Relaxed structures from a DFT study of Ge on Rh's site in Rh (Fm-3m)

They can include metastable forms and reference structures, such as a clean host or a free molecule. Learned potentials proposed many of the starting structures, and made any amorphous part.

A periodic cell (GeRh215), relaxed in r2SCAN:
216
Lattice="0 11.4064 11.4064 11.4064 0 11.4064 11.4064 11.4064 0" pbc="T T T"
Ge 0 0 0
Rh 1.899 1.899 0
Rh 3.81 3.81 0
Rh 5.703 5.703 0
Rh 7.597 7.597 0
Rh 9.508 9.508 0
Rh 1.899 0 1.899
Rh 0 1.899 1.899
Rh 3.801 1.903 1.903
Rh 1.903 3.801 1.903
Rh 5.705 3.802 1.902
Rh 3.802 5.705 1.902
Rh 7.604 5.702 1.902
Rh 5.702 7.604 1.902
Rh 9.504 7.605 1.903
Rh 7.605 9.504 1.903
Rh 11.406 9.508 1.899
Rh 9.508 11.406 1.899
Rh 3.81 0 3.81
Rh 1.903 1.903 3.801
Rh 5.705 1.902 3.802
Rh 0 3.81 3.81
Rh 3.8 3.8 3.8
Rh 7.604 3.803 3.803
Rh 1.902 5.705 3.802
Rh 5.703 5.703 3.803
Rh 9.504 5.702 3.802
Rh 3.803 7.604 3.803
Rh 7.606 7.606 3.8
Rh 11.406 7.597 3.81
Rh 5.702 9.504 3.802
Rh 9.504 9.504 3.801
Rh 7.597 11.406 3.81
Rh 11.406 11.406 3.801
Rh 5.703 0 5.703
Rh 3.802 1.902 5.705
Rh 7.604 1.902 5.702
Rh 1.902 3.802 5.705
Rh 5.703 3.803 5.703
Rh 9.504 3.802 5.702
Rh 0 5.703 5.703
Rh 3.803 5.703 5.703
Rh 7.604 5.703 5.703
Rh 11.406 5.703 5.703
Rh 1.902 7.604 5.702
Rh 5.703 7.604 5.703
Rh 9.504 7.604 5.705
Rh 13.309 7.604 5.705
Rh 3.802 9.504 5.702
Rh 7.604 9.504 5.705
Rh 11.406 9.505 5.701
Rh 15.209 9.504 5.705
Rh 5.703 11.406 5.703
Rh 9.505 11.406 5.701
Rh 13.308 11.406 5.701
Rh 7.604 13.309 5.705
Rh 11.406 13.308 5.701
Rh 9.504 15.209 5.705
Rh 7.597 0 7.597
Rh 5.702 1.902 7.604
Rh 9.504 1.903 7.605
Rh 3.803 3.803 7.604
Rh 7.606 3.8 7.606
Rh 11.406 3.81 7.597
Rh 1.902 5.702 7.604
Rh 5.703 5.703 7.604
Rh 9.504 5.705 7.604
Rh 13.309 5.705 7.604
Rh 0 7.597 7.597
Rh 3.8 7.606 7.606
Rh 7.604 7.604 7.604
Rh 11.406 7.606 7.606
Rh 15.209 7.604 7.604
Rh 1.903 9.504 7.605
Rh 5.705 9.504 7.604
Rh 9.506 9.506 7.604
Rh 13.307 9.506 7.604
Rh 17.108 9.504 7.604
Rh 3.81 11.406 7.597
Rh 7.606 11.406 7.606
Rh 11.406 11.406 7.604
Rh 15.207 11.406 7.606
Rh 5.705 13.309 7.604
Rh 9.506 13.307 7.604
Rh 13.307 13.307 7.604
Rh 7.604 15.209 7.604
Rh 11.406 15.207 7.606
Rh 9.504 17.108 7.604
Rh 9.508 0 9.508
Rh 7.605 1.903 9.504
Rh 11.406 1.899 9.508
Rh 5.702 3.802 9.504
Rh 9.504 3.801 9.504
Rh 3.802 5.702 9.504
Rh 7.604 5.705 9.504
Rh 11.406 5.701 9.505
Rh 15.209 5.705 9.504
Rh 1.903 7.605 9.504
Rh 5.705 7.604 9.504
Rh 9.506 7.604 9.506
Rh 13.307 7.604 9.506
Rh 17.108 7.604 9.504
Rh 0 9.508 9.508
Rh 3.801 9.504 9.504
Rh 7.604 9.506 9.506
Rh 11.406 9.505 9.505
Rh 15.209 9.506 9.506
Rh 1.899 11.406 9.508
Rh 5.701 11.406 9.505
Rh 9.505 11.406 9.505
Rh 13.307 11.406 9.505
Rh 17.112 11.406 9.505
Rh 7.604 13.307 9.506
Rh 11.406 13.307 9.505
Rh 15.209 13.307 9.506
Rh 5.705 15.209 9.504
Rh 9.506 15.209 9.506
Rh 13.307 15.209 9.506
Rh 7.604 17.108 9.504
Rh 11.406 17.112 9.505
Rh 9.508 1.899 11.406
Rh 7.597 3.81 11.406
Rh 11.406 3.801 11.406
Rh 5.703 5.703 11.406
Rh 9.505 5.701 11.406
Rh 13.308 5.701 11.406
Rh 3.81 7.597 11.406
Rh 7.606 7.606 11.406
Rh 11.406 7.604 11.406
Rh 15.207 7.606 11.406
Rh 1.899 9.508 11.406
Rh 5.701 9.505 11.406
Rh 9.505 9.505 11.406
Rh 13.307 9.505 11.406
Rh 17.112 9.505 11.406
Rh 3.801 11.406 11.406
Rh 7.604 11.406 11.406
Rh 11.406 11.406 11.406
Rh 15.209 11.406 11.406
Rh 19.011 11.406 11.406
Rh 5.701 13.308 11.406
Rh 9.505 13.307 11.406
Rh 13.307 13.307 11.406
Rh 17.112 13.308 11.406
Rh 7.606 15.207 11.406
Rh 11.406 15.209 11.406
Rh 15.207 15.207 11.406
Rh 9.505 17.112 11.406
Rh 13.308 17.112 11.406
Rh 11.406 19.011 11.406
Rh 7.604 5.705 13.309
Rh 11.406 5.701 13.308
Rh 5.705 7.604 13.309
Rh 9.506 7.604 13.307
Rh 13.307 7.604 13.307
Rh 7.604 9.506 13.307
Rh 11.406 9.505 13.307
Rh 15.209 9.506 13.307
Rh 5.701 11.406 13.308
Rh 9.505 11.406 13.307
Rh 13.307 11.406 13.307
Rh 17.112 11.406 13.308
Rh 7.604 13.307 13.307
Rh 11.406 13.307 13.307
Rh 15.209 13.307 13.307
Rh 19.012 13.309 13.309
Rh 9.506 15.209 13.307
Rh 13.307 15.209 13.307
Rh 17.108 15.209 13.309
Rh 20.91 15.208 13.309
Rh 11.406 17.112 13.308
Rh 15.209 17.108 13.309
Rh 13.309 19.012 13.309
Rh 15.208 20.91 13.309
Rh 9.504 5.705 15.209
Rh 7.604 7.604 15.209
Rh 11.406 7.606 15.207
Rh 5.705 9.504 15.209
Rh 9.506 9.506 15.209
Rh 13.307 9.506 15.209
Rh 7.606 11.406 15.207
Rh 11.406 11.406 15.209
Rh 15.207 11.406 15.207
Rh 9.506 13.307 15.209
Rh 13.307 13.307 15.209
Rh 17.108 13.309 15.209
Rh 20.91 13.309 15.208
Rh 11.406 15.207 15.207
Rh 15.209 15.209 15.209
Rh 19.012 15.207 15.207
Rh 13.309 17.108 15.209
Rh 17.11 17.11 15.209
Rh 15.207 19.012 15.207
Rh 13.309 20.91 15.208
Rh 9.504 7.604 17.108
Rh 7.604 9.504 17.108
Rh 11.406 9.505 17.112
Rh 9.505 11.406 17.112
Rh 13.308 11.406 17.112
Rh 11.406 13.308 17.112
Rh 15.209 13.309 17.108
Rh 13.309 15.209 17.108
Rh 17.11 15.209 17.11
Rh 15.209 17.11 17.11
Rh 19.01 17.11 17.11
Rh 17.11 19.01 17.11
Rh 11.406 11.406 19.011
Rh 13.309 13.309 19.012
Rh 15.207 15.207 19.012
Rh 17.11 17.11 19.01
Rh 19.012 19.012 19.012
Rh 20.91 20.91 19.012
Rh 15.208 13.309 20.91
Rh 13.309 15.208 20.91
Rh 20.91 19.012 20.91
Rh 19.012 20.91 20.91
